Relaxed structures: YFeB

In YFeB, a fraction x of the B atoms was replaced by C. Every composition used one cell of 12 atoms with 4 of these sites, and the atoms and the lattice relaxed.

YFeB (P4/nmm), spin-polarized, relaxed in r2SCAN:
{"group": "P4/nmm", "origin": 2, "cell": {"a": 3.439, "c": 8.07}, "sites": [["B", "2c", 0.25, 0.25, 0.1476], ["Fe", "2a", 0.25, 0.75, 0], ["Y", "2c", 0.25, 0.25, 0.6938]]}

YFeB (P4/nmm), spin-polarized, relaxed in r2SCAN+rVV10:
{"group": "P4/nmm", "origin": 2, "cell": {"a": 3.431, "c": 8.016}, "sites": [["B", "2c", 0.25, 0.25, 0.8512], ["Fe", "2a", 0.25, 0.75, 0], ["Y", "2c", 0.25, 0.25, 0.3078]]}

Y4Fe4B3C (I4mm), spin-polarized, relaxed in PBEsol (doubtful: it relaxed to a cell whose proportions differ from the given one's by over 8%):
{"group": "I4mm", "cell": {"a": 4.92, "c": 15.127}, "sites": [["B", "2a", 0, 0, 0.685], ["B", "4b", 0, 0.5, 0.3151], ["C", "2a", 0, 0, 0.1897], ["Fe", "8c", 0.2457, 0.2457, 0.2483], ["Y", "2a", 0, 0, 0.4052], ["Y", "2a", 0, 0, 0.8987], ["Y", "4b", 0, 0.5, 0.0991]]}

Y4Fe4B3C (I4mm), spin-polarized, relaxed in r2SCAN+rVV10:
{"group": "I4mm", "cell": {"a": 4.81, "c": 16.029}, "sites": [["B", "2a", 0, 0, 0.6772], ["B", "4b", 0, 0.5, 0.3235], ["C", "2a", 0, 0, 0.1763], ["Fe", "8c", 0.2463, 0.2463, 0.2488], ["Y", "2a", 0, 0, 0.4067], ["Y", "2a", 0, 0, 0.9012], ["Y", "4b", 0, 0.5, 0.0983]]}

Y4Fe4B3C (I4mm), spin-polarized, relaxed in HSE06:
{"group": "I4mm", "cell": {"a": 4.8, "c": 16.441}, "sites": [["B", "2a", 0, 0, 0.6729], ["B", "4b", 0, 0.5, 0.3275], ["C", "2a", 0, 0, 0.1709], ["Fe", "8c", 0.2473, 0.2473, 0.2492], ["Y", "2a", 0, 0, 0.4043], ["Y", "2a", 0, 0, 0.9], ["Y", "4b", 0, 0.5, 0.1001]]}

Y2Fe2BC (Imma), relaxed in PBEsol:
{"group": "Imma", "cell": {"a": 4.872, "b": 4.876, "c": 15.123}, "sites": [["B", "4e", 0, 0.25, 0.9345], ["C", "4e", 0, 0.25, 0.4394], ["Fe", "8f", 0.2425, 0, 0.5], ["Y", "4e", 0, 0.25, 0.1484], ["Y", "4e", 0, 0.25, 0.6545]]}

Y2Fe2BC (Imma), relaxed in r2SCAN+rVV10:
{"group": "Imma", "cell": {"a": 4.903, "b": 4.903, "c": 15.257}, "sites": [["B", "4e", 0, 0.25, 0.9369], ["C", "4e", 0, 0.25, 0.4408], ["Fe", "8f", 0.2421, 0, 0.5], ["Y", "4e", 0, 0.25, 0.1473], ["Y", "4e", 0, 0.25, 0.6542]]}

Y2Fe2BC (Imma), relaxed in HSE06:
{"group": "Imma", "cell": {"a": 5.025, "b": 5.026, "c": 14.982}, "sites": [["B", "4e", 0, 0.25, 0.8047], ["C", "4e", 0, 0.25, 0.2985], ["Fe", "8g", 0.25, 0.0086, 0.25], ["Y", "4e", 0, 0.25, 0.1011], ["Y", "4e", 0, 0.25, 0.6079]]}

Y4Fe4BC3 (I4mm), relaxed in PBEsol:
{"group": "I4mm", "cell": {"a": 4.809, "c": 15.189}, "sites": [["B", "2a", 0, 0, 0.8169], ["C", "2a", 0, 0, 0.3125], ["C", "4b", 0, 0.5, 0.1871], ["Fe", "8c", 0.2467, 0.2467, 0.2485], ["Y", "2a", 0, 0, 0.0966], ["Y", "2a", 0, 0, 0.6016], ["Y", "4b", 0, 0.5, 0.4021]]}

Y4Fe4BC3 (I4mm), relaxed in r2SCAN+rVV10:
{"group": "I4mm", "cell": {"a": 4.829, "c": 15.342}, "sites": [["B", "2a", 0, 0, 0.8151], ["C", "2a", 0, 0, 0.3115], ["C", "4b", 0, 0.5, 0.1883], ["Fe", "8c", 0.2466, 0.2466, 0.2486], ["Y", "2a", 0, 0, 0.0966], ["Y", "2a", 0, 0, 0.6022], ["Y", "4b", 0, 0.5, 0.4019]]}

Y4Fe4BC3 (I4mm), relaxed in HSE06:
{"group": "I4mm", "cell": {"a": 4.949, "c": 14.99}, "sites": [["B", "2a", 0, 0, 0.8081], ["C", "2a", 0, 0, 0.302], ["C", "4b", 0, 0.5, 0.1979], ["Fe", "8c", 0.2464, 0.2464, 0.2487], ["Y", "2a", 0, 0, 0.0992], ["Y", "2a", 0, 0, 0.6071], ["Y", "4b", 0, 0.5, 0.3965]]}

YFeC (P4/nmm), relaxed in r2SCAN:
{"group": "P4/nmm", "origin": 2, "cell": {"a": 3.378, "c": 7.745}, "sites": [["C", "2c", 0.25, 0.25, 0.1265], ["Fe", "2a", 0.25, 0.75, 0], ["Y", "2c", 0.25, 0.25, 0.6995]]}

YFeC (P4/nmm), relaxed in PBEsol:
{"group": "P4/nmm", "origin": 2, "cell": {"a": 3.357, "c": 7.64}, "sites": [["C", "2c", 0.25, 0.25, 0.1296], ["Fe", "2a", 0.25, 0.75, 0], ["Y", "2c", 0.25, 0.25, 0.6985]]}

YFeC (P4/nmm), relaxed in r2SCAN+rVV10:
{"group": "P4/nmm", "origin": 2, "cell": {"a": 3.367, "c": 7.716}, "sites": [["C", "2c", 0.25, 0.25, 0.1279], ["Fe", "2a", 0.25, 0.75, 0], ["Y", "2c", 0.25, 0.25, 0.6986]]}

YFeC (P4/nmm), relaxed in HSE06:
{"group": "P4/nmm", "origin": 2, "cell": {"a": 3.447, "c": 7.505}, "sites": [["C", "2c", 0.25, 0.25, 0.112], ["Fe", "2a", 0.25, 0.75, 0], ["Y", "2c", 0.25, 0.25, 0.7058]]}
